Relaxed structures: Im-3m Na(110) on Pm-3m Ni3Ge(110)

3 cells of Na(110) on 2 of Ni3Ge(110), with [1-1-1] along [001]; the film is strained by −2.8% and −2.8% in the plane and +2.4% along its normal. The learned potential PET-MAD placed the film on the substrate, for up to three pairs of terminations. DFT then relaxed up to 6 Å on each side of the interface, with the rest of the substrate held and the rest of the film rigid, and the same atoms of each slab alone.

The interface (10 Ge, 12 Na and 30 Ni atoms), relaxed in r2SCAN+rVV10:
52
Lattice="3.5231 0 0 0 9.9649 0 0 0 35.84" pbc="T T F"
Ni 0.001 0.003 6.971
Ge 0.001 2.494 6.953
Ni 0.001 4.985 6.971
Ge 0.001 7.477 6.953
Ni 1.762 1.26 8.079
Ni 1.762 3.729 8.079
Ni 1.762 6.242 8.079
Ni 1.762 8.711 8.079
Ge 0.001 0.001 9.372
Ni 0 2.493 9.382
Ge 0.001 4.983 9.372
Ni 0 7.475 9.382
Ni 1.761 1.245 10.598
Ni 1.761 3.738 10.598
Ni 1.761 6.227 10.598
Ni 1.761 8.721 10.598
Ni 0 0 11.844
Ge 0 2.491 11.844
Ni 0 4.982 11.844
Ge 0 7.474 11.844
Ni 1.761 1.248 13.088
Ni 1.762 3.733 13.088
Ni 1.762 6.224 13.067
Ni 1.762 8.72 13.065
Ge 3.523 0.011 14.343
Ge 0 4.969 14.345
Ni 0 7.472 14.324
Ni 0 2.49 14.367
Ni 1.762 6.219 15.516
Ni 1.761 8.725 15.51
Ni 1.761 1.255 15.581
Ni 1.762 3.725 15.582
Ni 0.001 4.975 16.844
Ge 0 7.467 16.848
Ni 3.521 9.962 16.839
Ge 3.523 2.486 16.965
Ni 1.764 6.252 17.906
Ni 1.758 8.683 17.895
Ni 1.76 1.201 18.017
Ni 1.762 3.761 18.019
Na 0.016 5.636 19.932
Na 3.506 9.221 19.934
Na 3.519 2.45 20.06
Na 1.518 0.73 22.957
Na 1.96 4.145 22.956
Na 3.466 7.42 23.043
Na 3.497 2.444 25.937
Na 1.148 5.766 25.937
Na 2.322 9.088 25.937
Na 1.149 0.786 28.887
Na 2.324 4.108 28.887
Na 3.498 7.429 28.887

The slab of Pm-3m Ni3Ge(110) alone (10 Ge and 30 Ni atoms), relaxed in r2SCAN+rVV10:
40
Lattice="3.5231 0 0 0 9.9649 0 0 0 24" pbc="T T F"
Ni 0.001 0.003 6.541
Ge 0.001 2.494 6.523
Ni 0.001 4.985 6.541
Ge 0.001 7.477 6.523
Ni 1.762 1.26 7.649
Ni 1.762 3.729 7.649
Ni 1.762 6.242 7.649
Ni 1.762 8.711 7.649
Ge 0.001 0.001 8.942
Ge 0.001 4.983 8.942
Ni 0 2.493 8.952
Ni 0 7.475 8.952
Ni 1.761 1.245 10.168
Ni 1.761 3.738 10.168
Ni 1.761 6.227 10.168
Ni 1.761 8.721 10.168
Ni 0 0 11.414
Ge 0 2.491 11.414
Ni 0 4.982 11.414
Ge 0 7.474 11.414
Ni 1.762 1.248 12.646
Ni 1.76 3.733 12.645
Ni 1.761 6.231 12.646
Ni 1.762 8.715 12.646
Ge 0.002 -0.001 13.889
Ni 3.522 2.491 13.908
Ge 0 4.982 13.888
Ni 0 7.474 13.908
Ni 1.76 1.252 15.1
Ni 1.761 3.732 15.097
Ni 1.762 6.234 15.099
Ni 1.761 8.714 15.098
Ni 3.522 4.981 16.341
Ni 3.522 9.963 16.341
Ge 0 2.489 16.468
Ge 3.521 7.471 16.468
Ni 1.762 1.226 17.477
Ni 1.762 3.749 17.474
Ni 1.761 6.21 17.476
Ni 1.76 8.731 17.475

The strained slab of Im-3m Na(110) alone (12 Na atoms), relaxed in r2SCAN+rVV10:
12
Lattice="3.5231 0 0 0 9.9649 0 0 0 22.4" pbc="T T F"
Na 3.499 2.45 6.755
Na 1.151 5.772 6.755
Na 2.325 9.093 6.755
Na 1.15 0.788 9.71
Na 2.325 4.11 9.71
Na 3.499 7.432 9.71
Na 3.498 2.443 12.695
Na 1.149 5.765 12.695
Na 2.324 9.086 12.695
Na 1.151 0.785 15.645
Na 2.325 4.106 15.645
Na 3.5 7.428 15.645

The interface (10 Ge, 12 Na and 30 Ni atoms), relaxed in r2SCAN+rVV10:
52
Lattice="3.5231 0 0 0 9.9649 0 0 0 35.84" pbc="T T F"
Ni 1.762 1.265 6.855
Ni 1.763 3.726 6.854
Ni 1.762 6.247 6.855
Ni 1.763 8.709 6.854
Ge 0.001 0.003 7.863
Ge 0.001 4.985 7.863
Ni 0.001 2.495 7.983
Ni 0.001 7.477 7.983
Ni 1.762 1.243 9.23
Ni 1.762 3.744 9.231
Ni 1.762 6.226 9.23
Ni 1.762 8.726 9.231
Ni 0 0.001 10.421
Ge 0.001 2.493 10.444
Ni 0 4.984 10.421
Ge 0.001 7.475 10.444
Ni 1.762 1.246 11.68
Ni 1.762 3.737 11.68
Ni 1.762 6.228 11.68
Ni 1.762 8.719 11.68
Ni 0 2.492 12.92
Ge 0 4.989 12.897
Ni 0 7.474 12.937
Ge 0 9.959 12.897
Ni 1.761 1.238 14.167
Ni 1.761 3.746 14.168
Ni 1.761 6.231 14.186
Ni 1.761 8.717 14.185
Ge 0 2.492 15.349
Ni 3.523 4.991 15.397
Ge 3.522 7.474 15.412
Ni 0 9.958 15.395
Ni 1.763 1.243 16.676
Ni 1.762 3.741 16.679
Ni 1.76 6.235 16.722
Ni 1.76 8.716 16.719
Ge 0 0.032 17.788
Ni 0.003 2.489 17.77
Ge 3.52 4.951 17.79
Ni 3.521 7.481 17.91
Na 1.783 2.531 19.899
Na 1.738 5.976 19.963
Na 1.761 9.074 19.999
Na 0.314 0.922 22.983
Na 3.241 7.491 23.024
Na 1.787 4.205 23.109
Na 2.97 2.552 25.99
Na 0.621 5.874 25.99
Na 1.795 9.195 25.99
Na 0.622 0.894 28.939
Na 1.796 4.215 28.939
Na 2.971 7.537 28.939

The slab of Pm-3m Ni3Ge(110) alone (10 Ge and 30 Ni atoms), relaxed in r2SCAN+rVV10:
40
Lattice="3.5231 0 0 0 9.9649 0 0 0 24" pbc="T T F"
Ni 1.762 1.265 6.525
Ni 1.763 3.726 6.524
Ni 1.762 6.247 6.525
Ni 1.763 8.709 6.524
Ge 0.001 0.003 7.533
Ge 0.001 4.985 7.533
Ni 0.001 2.495 7.653
Ni 0.001 7.477 7.653
Ni 1.762 1.243 8.9
Ni 1.762 3.744 8.901
Ni 1.762 6.226 8.9
Ni 1.762 8.726 8.901
Ni 0 0.001 10.091
Ge 0.001 2.493 10.114
Ni 0 4.984 10.091
Ge 0.001 7.475 10.114
Ni 1.762 1.246 11.35
Ni 1.762 3.737 11.35
Ni 1.762 6.228 11.35
Ni 1.762 8.719 11.35
Ge 0.001 0 12.57
Ni 0 2.491 12.593
Ge 0.001 4.982 12.57
Ni 0 7.474 12.593
Ni 1.762 1.245 13.834
Ni 1.762 3.736 13.835
Ni 1.762 6.228 13.834
Ni 1.762 8.719 13.835
Ni 0 0.001 15.046
Ni 0 4.983 15.046
Ge 0.001 2.491 15.06
Ge 0.001 7.473 15.06
Ni 1.762 1.234 16.351
Ni 1.762 3.748 16.353
Ni 1.762 6.217 16.351
Ni 1.762 8.731 16.353
Ge 0 0 17.476
Ni 0 2.489 17.459
Ge 0 4.982 17.476
Ni 0 7.471 17.459
